Relaxed structures from a DFT study of B on Si's site at the 90° Shockley partial in Si (Fd-3m)

They can include metastable forms and reference structures, such as a clean host or a free molecule. Learned potentials proposed many of the starting structures, and made any amorphous part.

The defect in the dipole's cell (BSi575, charge -1), relaxed in r2SCAN:
576
Lattice="18.8433 -18.9121 -0.0004 21.0148 18.9121 -0.0003 0 0 15.3992" pbc="T T T"
Si 23.083 -12.991 0.045
Si 18.667 -12.205 0.042
Si 25.256 -12.156 0.036
Si 11.93 -9.851 0.035
Si 14.169 -9.048 0.001
Si 9.704 -5.787 0.049
Si 30.717 5.794 0.048
Si 26.254 9.057 0.001
Si 28.493 9.858 0.035
Si 21.745 12.214 0.04
Si 17.323 13.012 0.047
Si 21.005 -16.152 0.105
Si 16.546 -15.357 0.094
Si 16.452 -12.996 0.05
Si 7.472 -6.655 0.054
Si 9.694 -3.37 0.069
Si 5.059 -2.747 0.112
Si 35.352 2.736 0.103
Si 8.648 2.901 0.128
Si 30.728 3.38 0.067
Si 4.338 3.569 0.104
Si 32.949 6.662 0.053
Si 23.962 13 0.05
Si 17.179 15.362 0.055
Si 23.86 15.36 0.095
Si 19.369 16.157 0.085
Si 37.93 -0.398 0.192
Si 2.475 0.402 0.197
Si 35.665 0.374 0.241
Si 4.734 -0.391 0.263
Si 31.382 -0.706 0.483
Si 9.089 0.622 0.534
Si 29.108 -0.641 1.403
Si 11.361 0.632 1.422
Si 15.747 -0.393 1.688
Si 22.424 -0.384 1.748
Si 18.011 0.399 1.749
Si 24.69 0.403 1.685
Si 26.377 -5.924 1.839
Si 26.462 -3.587 1.791
Si 13.15 -3.471 1.823
Si 19.908 -3.538 1.824
Si 28.685 -2.915 1.767
Si 15.453 -2.739 1.817
Si 22.146 -2.734 1.813
Si 18.286 2.75 1.811
Si 24.978 2.749 1.815
Si 11.777 2.914 1.782
Si 27.28 3.477 1.82
Si 13.991 3.603 1.799
Si 20.524 3.553 1.823
Si 14.053 5.943 1.839
Si 15.294 -9.842 1.93
Si 21.949 -9.843 1.917
Si 28.523 -9.793 1.862
Si 17.526 -9.055 1.918
Si 24.145 -9.036 1.905
Si 30.744 -6.779 1.85
Si 17.562 -6.691 1.875
Si 24.17 -6.691 1.863
Si 13.085 -5.853 1.88
Si 19.795 -5.898 1.865
Si 20.629 5.912 1.864
Si 27.34 5.859 1.878
Si 16.254 6.725 1.857
Si 22.863 6.702 1.874
Si 9.687 6.803 1.858
Si 16.268 9.075 1.891
Si 22.895 9.066 1.917
Si 11.906 9.817 1.861
Si 25.127 9.848 1.93
Si 18.471 9.861 1.915
Si 17.69 -16.146 2.026
Si 19.887 -15.351 2.021
Si 13.089 -13.029 1.982
Si 19.785 -12.995 1.972
Si 15.315 -12.214 1.969
Si 21.982 -12.198 1.963
Si 10.814 -9.026 1.961
Si 10.827 -6.62 1.962
Si 32.923 -5.968 1.957
Si 6.314 -5.886 1.985
Si 32.837 -3.638 1.962
Si 6.239 -3.513 2.023
Si 34.978 -2.774 2.028
Si 8.462 -2.648 2.031
Si 31.956 2.632 2.018
Si 5.437 2.77 2.039
Si 34.176 3.507 2.015
Si 7.566 3.663 2.041
Si 7.508 5.994 1.967
Si 29.597 6.628 1.961
Si 29.609 9.033 1.961
Si 18.43 12.214 1.958
Si 25.101 12.22 1.969
Si 20.628 13.006 1.97
Si 20.503 15.361 2.006
Si 22.707 16.15 2.022
Si 1.4 -0.4 2.114
Si 39.005 0.405 2.11
Si 34.62 -0.426 2.207
Si 5.802 0.422 2.213
Si 8.084 -0.309 2.393
Si 32.334 0.286 2.354
Si 12.375 -0.301 3.417
Si 28.074 0.3 3.399
Si 25.773 -0.398 3.581
Si 14.67 0.41 3.588
Si 29.66 -3.75 3.734
Si 16.557 -3.537 3.748
Si 23.221 -3.528 3.738
Si 18.821 -2.747 3.746
Si 25.448 -2.742 3.709
Si 12.024 -2.644 3.74
Si 19.088 -0.395 3.681
Si 21.346 0.41 3.68
Si 28.406 2.645 3.734
Si 14.998 2.755 3.716
Si 21.612 2.762 3.744
Si 23.875 3.548 3.746
Si 17.219 3.55 3.738
Si 10.773 3.761 3.734
Si 18.64 -9.842 3.848
Si 25.228 -9.823 3.835
Si 20.855 -9.047 3.837
Si 27.424 -9.047 3.79
Si 14.199 -6.667 3.809
Si 20.89 -6.687 3.795
Si 27.431 -6.727 3.77
Si 29.652 -6.054 3.769
Si 16.455 -5.9 3.795
Si 23.105 -5.884 3.783
Si 17.319 5.91 3.778
Si 23.971 5.911 3.794
Si 10.78 6.066 3.771
Si 12.998 6.746 3.77
Si 19.537 6.704 3.793
Si 26.227 6.675 3.808
Si 13.001 9.066 3.789
Si 19.565 9.062 3.834
Si 15.196 9.846 3.834
Si 21.781 9.854 3.846
Si 16.551 -15.353 3.944
Si 16.454 -12.992 3.9
Si 23.082 -12.991 3.895
Si 18.669 -12.203 3.891
Si 25.255 -12.157 3.886
Si 11.93 -9.853 3.884
Si 14.169 -9.049 3.851
Si 7.472 -6.655 3.904
Si 9.704 -5.787 3.899
Si 9.692 -3.37 3.92
Si 31.789 -2.893 3.945
Si 30.735 3.368 3.911
Si 30.72 5.787 3.895
Si 32.95 6.658 3.901
Si 26.253 9.057 3.851
Si 28.493 9.857 3.885
Si 15.161 12.179 3.883
Si 21.746 12.215 3.889
Si 17.338 13.001 3.895
Si 23.962 13 3.9
Si 17.23 15.352 3.948
Si 23.855 15.36 3.941
Si 21.003 -16.153 3.955
Si 5.055 -2.748 3.959
Si 37.94 -0.396 4.046
Si 2.473 0.401 4.046
Si 35.355 2.751 3.957
Si 8.647 2.899 3.978
Si 4.337 3.568 3.953
Si 19.407 16.158 3.953
Si 4.732 -0.392 4.112
Si 35.683 0.395 4.107
Si 31.341 -0.619 4.366
Si 9.088 0.62 4.384
Si 29.074 -0.622 5.267
Si 11.36 0.631 5.273
Si 15.747 -0.392 5.538
Si 24.692 0.402 5.533
Si 28.663 -2.902 5.637
Si 22.427 -0.385 5.597
Si 18.01 0.402 5.599
Si 11.776 2.913 5.633
Si 13.991 3.601 5.65
Si 28.522 -9.794 5.714
Si 30.739 -6.783 5.711
Si 17.563 -6.69 5.724
Si 24.171 -6.691 5.713
Si 13.085 -5.853 5.729
Si 19.797 -5.898 5.715
Si 26.378 -5.922 5.691
Si 26.447 -3.584 5.651
Si 13.15 -3.472 5.673
Si 19.914 -3.538 5.674
Si 15.452 -2.738 5.666
Si 22.156 -2.735 5.663
Si 24.979 2.748 5.664
Si 18.284 2.754 5.661
Si 27.281 3.476 5.668
Si 20.523 3.553 5.673
Si 14.052 5.94 5.691
Si 20.628 5.913 5.714
Si 27.34 5.858 5.727
Si 16.257 6.712 5.713
Si 22.862 6.703 5.724
Si 9.686 6.801 5.709
Si 11.905 9.813 5.715
Si 13.091 -13.023 5.834
Si 19.785 -12.994 5.823
Si 15.317 -12.212 5.82
Si 21.983 -12.198 5.814
Si 15.295 -9.84 5.78
Si 21.949 -9.842 5.767
Si 17.527 -9.054 5.768
Si 10.814 -9.028 5.81
Si 24.145 -9.035 5.756
Si 10.827 -6.621 5.811
Si 32.918 -5.976 5.819
Si 6.313 -5.885 5.834
Si 7.508 5.994 5.817
Si 29.6 6.621 5.81
Si 29.61 9.029 5.81
Si 16.276 9.055 5.756
Si 22.893 9.067 5.767
Si 25.126 9.849 5.78
Si 18.474 9.856 5.767
Si 18.435 12.21 5.814
Si 25.1 12.22 5.82
Si 20.633 13.004 5.823
Si 17.69 -16.145 5.878
Si 19.888 -15.351 5.872
Si 32.852 -3.644 5.89
Si 6.233 -3.513 5.873
Si 34.984 -2.764 5.888
Si 8.458 -2.648 5.881
Si 31.96 2.649 5.877
Si 5.436 2.769 5.889
Si 34.18 3.516 5.871
Si 7.565 3.662 5.891
Si 20.524 15.359 5.872
Si 22.721 16.151 5.879
Si 1.404 -0.4 5.966
Si 39.01 0.407 5.965
Si 34.622 -0.417 6.058
Si 5.8 0.421 6.063
Si 8.082 -0.31 6.243
Si 32.342 0.31 6.231
Si 12.375 -0.301 7.268
Si 28.059 0.308 7.264
Si 25.765 -0.396 7.437
Si 14.671 0.41 7.438
Si 19.089 -0.395 7.529
Si 21.348 0.41 7.529
Si 27.425 -9.045 7.641
Si 20.891 -6.687 7.645
Si 27.432 -6.725 7.622
Si 29.652 -6.049 7.629
Si 16.454 -5.9 7.644
Si 23.107 -5.884 7.634
Si 29.662 -3.744 7.593
Si 16.557 -3.537 7.596
Si 23.224 -3.527 7.596
Si 18.821 -2.747 7.593
Si 25.452 -2.741 7.577
Si 12.024 -2.644 7.589
Si 28.403 2.65 7.588
Si 14.998 2.754 7.567
Si 21.612 2.762 7.593
Si 23.875 3.547 7.595
Si 17.219 3.55 7.593
Si 10.773 3.761 7.584
Si 17.319 5.91 7.638
Si 23.971 5.911 7.643
Si 10.78 6.066 7.622
Si 12.998 6.746 7.621
Si 19.537 6.704 7.645
Si 13.001 9.066 7.644
Si 23.083 -12.991 7.745
Si 18.67 -12.203 7.742
Si 25.255 -12.156 7.736
Si 11.93 -9.853 7.734
Si 18.64 -9.842 7.698
Si 25.229 -9.822 7.686
Si 14.169 -9.049 7.701
Si 20.855 -9.046 7.687
Si 14.199 -6.667 7.658
Si 9.704 -5.787 7.748
Si 30.72 5.786 7.749
Si 26.227 6.674 7.656
Si 19.565 9.062 7.689
Si 26.253 9.057 7.7
Si 15.196 9.845 7.688
Si 21.781 9.854 7.699
Si 28.493 9.857 7.733
Si 15.162 12.178 7.744
Si 21.745 12.215 7.745
Si 17.338 13.001 7.746
Si 21.003 -16.153 7.806
Si 16.551 -15.353 7.797
Si 16.454 -12.992 7.751
Si 7.472 -6.655 7.753
Si 9.692 -3.37 7.768
Si 5.054 -2.749 7.814
Si 35.355 2.75 7.812
Si 8.647 2.899 7.828
Si 30.734 3.367 7.772
Si 4.337 3.568 7.804
Si 32.949 6.658 7.754
Si 23.961 12.999 7.752
Si 17.232 15.352 7.807
Si 23.854 15.359 7.801
Si 19.408 16.158 7.808
Si 31.789 -2.896 7.862
Si 37.94 -0.396 7.897
Si 2.474 0.401 7.899
Si 4.732 -0.392 7.965
Si 35.682 0.394 7.964
Si 31.343 -0.615 8.227
Si 9.089 0.62 8.234
Si 29.077 -0.618 9.12
Si 11.36 0.632 9.123
Si 15.748 -0.393 9.387
Si 22.424 -0.384 9.449
Si 18.011 0.399 9.448
Si 24.689 0.404 9.388
Si 26.381 -5.918 9.544
Si 26.474 -3.579 9.514
Si 13.15 -3.472 9.522
Si 19.908 -3.538 9.522
Si 28.7 -2.901 9.516
Si 15.453 -2.739 9.515
Si 22.146 -2.734 9.512
Si 18.287 2.75 9.511
Si 24.978 2.75 9.515
Si 11.777 2.914 9.483
Si 27.279 3.479 9.521
Si 13.991 3.603 9.5
Si 20.524 3.553 9.522
Si 14.053 5.942 9.543
Si 15.293 -9.842 9.63
Si 21.951 -9.841 9.617
Si 28.524 -9.792 9.565
Si 17.525 -9.055 9.617
Si 24.147 -9.033 9.607
Si 30.745 -6.777 9.569
Si 17.562 -6.691 9.574
Si 24.174 -6.688 9.564
Si 13.085 -5.853 9.579
Si 19.795 -5.898 9.564
Si 20.63 5.912 9.564
Si 27.339 5.861 9.577
Si 16.254 6.726 9.57
Si 22.864 6.702 9.573
Si 9.687 6.804 9.559
Si 16.268 9.075 9.623
Si 22.894 9.066 9.618
Si 11.906 9.819 9.567
Si 25.127 9.848 9.63
Si 18.471 9.861 9.619
Si 17.69 -16.146 9.731
Si 19.887 -15.351 9.723
Si 13.089 -13.029 9.685
Si 19.785 -12.994 9.673
Si 15.315 -12.214 9.67
Si 21.983 -12.197 9.664
Si 10.814 -9.026 9.66
Si 10.827 -6.62 9.661
Si 32.924 -5.969 9.681
Si 6.314 -5.886 9.684
Si 6.239 -3.513 9.723
Si 34.98 -2.778 9.748
Si 8.461 -2.648 9.731
Si 31.958 2.63 9.739
Si 5.437 2.77 9.739
Si 34.176 3.507 9.727
Si 7.566 3.663 9.741
Si 7.509 5.995 9.667
Si 29.597 6.628 9.659
Si 29.609 9.033 9.659
Si 18.429 12.213 9.671
Si 25.101 12.22 9.67
Si 20.627 13.006 9.676
Si 20.501 15.361 9.739
Si 22.706 16.15 9.737
Si 32.84 -3.641 9.819
Si 1.401 -0.4 9.818
Si 39.005 0.405 9.82
Si 34.621 -0.429 9.911
Si 5.802 0.422 9.913
Si 8.083 -0.309 10.093
Si 32.338 0.284 10.105
Si 12.376 -0.302 11.117
Si 28.067 0.309 11.119
Si 25.769 -0.395 11.289
Si 14.671 0.409 11.287
Si 16.556 -3.537 11.447
Si 23.213 -3.527 11.439
Si 18.819 -2.748 11.444
Si 25.437 -2.739 11.418
Si 12.025 -2.644 11.439
Si 19.089 -0.396 11.38
Si 21.346 0.41 11.38
Si 28.402 2.652 11.44
Si 14.999 2.753 11.416
Si 21.612 2.762 11.444
Si 17.221 3.547 11.44
Si 23.874 3.548 11.446
Si 10.774 3.764 11.434
Si 18.638 -9.843 11.547
Si 25.231 -9.82 11.536
Si 20.853 -9.048 11.536
Si 27.428 -9.041 11.492
Si 14.199 -6.667 11.508
Si 20.888 -6.688 11.493
Si 27.437 -6.722 11.472
Si 29.654 -6.04 11.485
Si 16.454 -5.9 11.494
Si 23.103 -5.884 11.483
Si 29.74 -3.736 11.468
Si 17.321 5.905 11.484
Si 23.971 5.911 11.493
Si 10.782 6.07 11.473
Si 19.537 6.705 11.494
Si 26.227 6.675 11.507
Si 12.999 6.751 11.472
Si 13.004 9.072 11.496
Si 19.565 9.063 11.538
Si 21.781 9.854 11.548
Si 16.546 -15.357 11.647
Si 16.452 -12.996 11.601
Si 23.084 -12.99 11.595
Si 18.667 -12.204 11.591
Si 25.257 -12.154 11.586
Si 11.93 -9.851 11.583
Si 14.169 -9.048 11.55
Si 7.472 -6.655 11.603
Si 9.704 -5.787 11.598
Si 9.694 -3.37 11.619
Si 30.729 3.379 11.617
Si 30.718 5.794 11.595
Si 32.949 6.662 11.602
Si 26.254 9.057 11.55
Si 15.185 9.885 11.555
Si 28.493 9.858 11.583
Si 15.131 12.228 11.644
Si 21.745 12.214 11.593
Si 17.322 13.011 11.595
Si 23.962 12.999 11.601
Si 23.86 15.36 11.647
Si 21.005 -16.152 11.656
Si 5.059 -2.747 11.662
Si 2.475 0.402 11.748
Si 35.352 2.737 11.667
Si 8.648 2.901 11.678
Si 4.338 3.569 11.653
Si 17.175 15.357 11.704
Si 19.366 16.155 11.676
Si 4.734 -0.391 11.814
Si 37.93 -0.398 11.751
Si 35.669 0.376 11.826
Si 31.907 -2.982 11.908
Si 31.367 -0.682 12.1
Si 9.089 0.622 12.083
Si 29.086 -0.64 12.966
Si 11.361 0.631 12.972
Si 15.747 -0.393 13.237
Si 24.691 0.403 13.239
Si 26.442 -3.589 13.349
Si 28.657 -2.917 13.335
Si 22.425 -0.384 13.299
Si 18.01 0.399 13.299
Si 11.777 2.914 13.332
Si 13.991 3.601 13.349
Si 28.541 -9.772 13.413
Si 17.562 -6.69 13.424
Si 24.167 -6.693 13.413
Si 30.796 -6.733 13.41
Si 13.085 -5.853 13.429
Si 19.796 -5.898 13.414
Si 26.372 -5.926 13.39
Si 13.15 -3.472 13.372
Si 19.908 -3.538 13.373
Si 15.452 -2.739 13.366
Si 22.147 -2.734 13.362
Si 18.286 2.75 13.361
Si 24.978 2.75 13.365
Si 27.278 3.479 13.373
Si 20.524 3.553 13.373
Si 14.053 5.94 13.39
Si 20.63 5.913 13.414
Si 27.339 5.861 13.428
Si 16.256 6.716 13.413
Si 22.864 6.702 13.423
Si 9.695 6.819 13.408
Si 11.925 9.855 13.414
Si 13.091 -13.02 13.533
Si 19.784 -12.995 13.522
Si 15.316 -12.211 13.519
Si 21.982 -12.198 13.513
Si 15.295 -9.839 13.48
Si 21.947 -9.843 13.466
Si 17.526 -9.054 13.467
Si 10.814 -9.026 13.51
Si 24.143 -9.036 13.455
Si 10.827 -6.62 13.511
Si 6.314 -5.885 13.534
Si 32.905 -5.707 13.528
Si 7.516 6.003 13.517
Si 29.597 6.628 13.51
Si 29.609 9.033 13.509
Si 16.272 9.061 13.456
Si 22.895 9.066 13.467
Si 25.128 9.848 13.48
Si 18.471 9.863 13.467
Si 18.424 12.218 13.514
Si 25.101 12.22 13.519
Si 20.625 13.005 13.523
Si 17.691 -16.146 13.578
Si 19.888 -15.351 13.572
B 32.855 -3.658 13.593
Si 6.239 -3.512 13.573
Si 34.722 -2.868 13.592
Si 8.462 -2.647 13.581
Si 31.954 2.66 13.578
Si 5.44 2.774 13.589
Si 34.175 3.52 13.571
Si 7.57 3.669 13.59
Si 20.518 15.361 13.572
Si 22.717 16.152 13.578
Si 1.402 -0.4 13.666
Si 39.007 0.406 13.665
Si 34.583 -0.475 13.755
Si 5.803 0.425 13.762
Si 8.084 -0.309 13.942
Si 32.335 0.332 13.935
Si 12.376 -0.302 14.967
Si 28.075 0.3 14.96
Si 25.774 -0.397 15.137
Si 14.671 0.409 15.137
Si 19.088 -0.396 15.23
Si 21.346 0.41 15.23
Si 27.425 -9.045 15.338
Si 20.888 -6.688 15.344
Si 27.431 -6.727 15.318
Si 29.648 -6.048 15.309
Si 16.454 -5.9 15.344
Si 23.103 -5.885 15.333
Si 29.707 -3.746 15.267
Si 16.556 -3.537 15.297
Si 23.214 -3.528 15.291
Si 31.894 -2.986 15.303
Si 18.819 -2.748 15.294
Si 25.438 -2.741 15.265
Si 12.025 -2.644 15.289
Si 28.404 2.647 15.286
Si 14.998 2.753 15.266
Si 21.612 2.762 15.293
Si 17.22 3.547 15.29
Si 23.874 3.548 15.297
Si 10.774 3.764 15.283
Si 17.321 5.905 15.332
Si 23.971 5.911 15.343
Si 10.782 6.07 15.32
Si 19.537 6.705 15.343
Si 12.999 6.751 15.318
Si 13.003 9.071 15.336
Si 18.638 -9.843 15.397
Si 25.229 -9.822 15.384
Si 20.853 -9.048 15.386
Si 14.199 -6.667 15.358
Si 26.226 6.676 15.358
Si 19.565 9.063 15.385
Si 15.186 9.882 15.368
Si 21.782 9.854 15.397
Si 15.135 12.225 15.388
